Crystal record: Na2PrTe2F (Cmmm)

Na2PrTe2F was built from Na2LaTe2F (Cmmm; itself a randomly generated crystal) by replacing La by Sc, then replacing Sc by Pr.

How was it computed?
VASP relaxed the cell in PBE, with PBE PAW potentials (F, Na_pv, Te, Pr), a 520 eV cutoff, Gaussian smearing of 0.1 eV. A copy was also relaxed with the machine-learned potential SevenNet-0.

Computing times, on virtual CPUs of a shared server
Method | k-points | One run
PBE (VASP) | 6×6×8 | 5.3 min on 8 CPUs
HSE03 (VASP) | 3×3×5 | 8 min on 12 CPUs
SevenNet-0 | n/a | under 1 s on 1 CPU
One run is the wall time to compute the 6-atom cell from scratch, at fixed geometry with those k-points, plus any analysis of its bands, orbitals and charges, which differs between methods.

A machine-learned potential finds that this structure, once disturbed, distorts and gains at least 81 meV per atom. The density of states is a broadened average over interpolated bands, and can be 20% or more from the value at the Fermi level itself. PBE: Without U the 4f levels lie too near the Fermi level. The spins were started parallel, and another order may lie lower.

Where are the atoms?
{"space_group": "Cmmm (No. 65)", "abc_angstrom": [8.377, 9.722, 4.686], "angles": [90, 90, 90], "sites": [["F", "2c", 0, 0.5, 0.5], ["Na", "4j", 0, 0.1982, 0.5], ["Te", "4e", 0.25, 0.25, 0], ["Pr", "2b", 0, 0.5, 0]]}

What does the calculation predict?
Property | Method and value
Formation energy (eV/atom) | PBE gives −1.684, SevenNet-0 gives −1.682
Spin moment per atom (μB) | PBE gives 0.34
Volume per atom (Å³) | PBE gives 31.81, SevenNet-0 gives 31.96
Bulk modulus (GPa) | SevenNet-0 gives 29
Density of states at E_F (states/eV per atom) | PBE gives 1.03

It has no band gap in PBE, and the states at the Fermi level are mainly Pr f.

What is known of its stability?
At 0 K, SevenNet-0 finds it unstable, with imaginary vibration at the zone centre (down to 55i cm⁻¹).